Relaxed surfaces of LuZr2As3 (Fmmm)

Miller indices refer to the conventional cell with roughly a = 5.5 Å, b = 16.6 Å, c = 38.7 Å. A slab's termination, or an adsorbate's site, needn't be the most stable one. Unless it was free, the lattice is the bulk crystal's, which may come from another functional.

A (001) slab with OH added as an adsorbate (21 As, 1 H, 7 Lu, 1 O and 14 Zr atoms), relaxed in r2SCAN with the first 30 atoms held:
44
Lattice="5.5186 0 0 2.7593 8.2815 0 0 0 31.8725" pbc="T T F"
As 2.759 0 6.242
As 5.519 2.76 6.234
As 2.759 5.522 6.234
Zr 0 0 6.59
Zr 2.759 2.762 6.592
Zr 5.519 5.52 6.592
Zr 2.759 0 9.079
Zr 5.519 2.766 9.07
Zr 2.759 5.516 9.07
As 0 0 9.168
As 2.759 2.758 9.173
As 5.519 5.524 9.173
Lu 0 0 11.919
As 2.759 0 11.896
Lu 2.759 2.762 11.923
As 5.519 2.761 11.882
As 2.759 5.52 11.882
Lu 5.519 5.52 11.923
Lu 2.759 0 14.736
Lu 5.519 2.762 14.731
Lu 2.759 5.52 14.731
As 0 0 14.759
As 2.759 2.761 14.773
As 5.519 5.52 14.773
Zr 0 0 17.545
As 2.759 0 17.518
As 5.519 2.753 17.519
As 2.759 5.529 17.519
Zr 2.759 2.778 17.577
Zr 5.519 5.503 17.577
Zr 2.767 0.02 20.235
Zr 5.524 2.788 20.237
As 5.523 5.534 20.218
As 2.765 8.278 20.237
As 2.767 2.75 20.344
Zr 2.762 5.473 20.25
Zr 5.524 5.516 22.766
Lu 0.009 0.009 22.904
As 5.53 2.799 23.072
As 2.767 5.514 23.082
As 5.529 8.249 23.105
Zr 2.779 2.756 23.27
O 2.705 2.782 25.195
H 2.123 2.903 25.944

A (001) slab with OH added as an adsorbate (21 As, 1 H, 7 Lu, 1 O and 14 Zr atoms), relaxed in r2SCAN with the first 30 atoms held:
44
Lattice="5.5186 0 0 2.7593 8.2815 0 0 0 31.8725" pbc="T T F"
As 2.759 0 6.233
As 5.519 2.801 6.236
As 2.759 5.48 6.236
Lu 0 0 6.459
Zr 2.759 2.752 6.599
Zr 5.519 5.53 6.599
As 0 0 9.135
Zr 2.759 0 9.12
Zr 5.519 2.792 9.111
Zr 2.759 5.49 9.111
As 2.759 2.746 9.15
As 5.519 5.536 9.15
Zr 0 0 11.827
Zr 2.759 2.778 11.795
Zr 5.519 5.503 11.795
As 2.759 0 11.854
As 5.519 2.753 11.854
As 2.759 5.529 11.854
As 0 0 14.614
Lu 2.759 0 14.637
As 2.759 2.761 14.6
Lu 5.519 2.762 14.641
Lu 2.759 5.52 14.641
As 5.519 5.52 14.6
Lu 2.759 2.762 17.449
Lu 5.519 5.52 17.449
Lu 0 0 17.454
As 2.759 0 17.477
As 5.519 2.761 17.49
As 2.759 5.52 17.49
As 2.757 2.767 20.185
As 5.517 5.515 20.185
As 0 0 20.32
Zr 2.76 0 20.274
Zr 5.516 2.741 20.281
Zr 2.758 5.541 20.281
Zr 2.751 2.731 22.755
Zr 5.51 5.551 22.755
As 2.757 0 23.07
As 5.514 2.797 23.091
As 2.752 5.485 23.091
Zr 0.009 0 23.236
O 5.445 0.001 25.157
H 7.669 8.279 25.948

A (001) slab with OH added as an adsorbate (21 As, 1 H, 7 Lu, 1 O and 14 Zr atoms), relaxed in r2SCAN with the first 30 atoms held:
44
Lattice="5.5186 0 0 2.7593 8.2815 0 0 0 31.8725" pbc="T T F"
As 2.759 0 6.242
As 5.519 2.76 6.234
As 2.759 5.522 6.234
Zr 0 0 6.59
Zr 2.759 2.762 6.592
Zr 5.519 5.52 6.592
Zr 2.759 0 9.079
Zr 5.519 2.766 9.07
Zr 2.759 5.516 9.07
As 0 0 9.168
As 2.759 2.758 9.173
As 5.519 5.524 9.173
Lu 0 0 11.919
As 2.759 0 11.896
Lu 2.759 2.762 11.923
As 5.519 2.761 11.882
As 2.759 5.52 11.882
Lu 5.519 5.52 11.923
Lu 2.759 0 14.736
Lu 5.519 2.762 14.731
Lu 2.759 5.52 14.731
As 0 0 14.759
As 2.759 2.761 14.773
As 5.519 5.52 14.773
Zr 0 0 17.545
As 2.759 0 17.518
As 5.519 2.753 17.519
As 2.759 5.529 17.519
Zr 2.759 2.778 17.577
Zr 5.519 5.503 17.577
As 2.763 2.776 20.224
As 5.516 5.505 20.225
As 0.001 0 20.333
Zr 2.761 0 20.261
Zr 5.522 2.692 20.255
Zr 2.758 5.589 20.255
Zr 2.762 2.734 22.774
Zr 5.517 5.546 22.774
As 2.759 -0.001 23.054
As 5.521 2.825 23.089
As 2.758 5.455 23.089
Lu 5.518 -0.001 23.532
O 5.516 0 25.48
H 2.763 8.279 26.432

A (001) slab (21 As, 7 Lu and 14 Zr atoms), relaxed in r2SCAN with the first 30 atoms held:
42
Lattice="5.5186 0 0 2.7593 8.2815 0 0 0 31.8725" pbc="T T F"
As 2.759 0 6.233
As 5.519 2.801 6.236
As 2.759 5.48 6.236
Lu 0 0 6.459
Zr 2.759 2.752 6.599
Zr 5.519 5.53 6.599
As 0 0 9.135
Zr 2.759 0 9.12
Zr 5.519 2.792 9.111
Zr 2.759 5.49 9.111
As 2.759 2.746 9.15
As 5.519 5.536 9.15
Zr 0 0 11.827
Zr 2.759 2.778 11.795
Zr 5.519 5.503 11.795
As 2.759 0 11.854
As 5.519 2.753 11.854
As 2.759 5.529 11.854
As 0 0 14.614
Lu 2.759 0 14.637
As 2.759 2.761 14.6
Lu 5.519 2.762 14.641
Lu 2.759 5.52 14.641
As 5.519 5.52 14.6
Lu 2.759 2.762 17.449
Lu 5.519 5.52 17.449
Lu 0 0 17.454
As 2.759 0 17.477
As 5.519 2.761 17.49
As 2.759 5.52 17.49
As 2.756 2.759 20.195
As 5.515 5.521 20.195
As 8.275 8.281 20.198
Zr 5.516 2.762 20.314
Zr 2.756 5.518 20.314
Zr 5.515 8.281 20.306
Zr 2.756 2.76 22.772
Zr 5.515 5.52 22.772
Zr 8.275 8.281 22.774
As 5.516 8.281 23.149
As 5.516 2.759 23.155
As 2.756 5.521 23.155
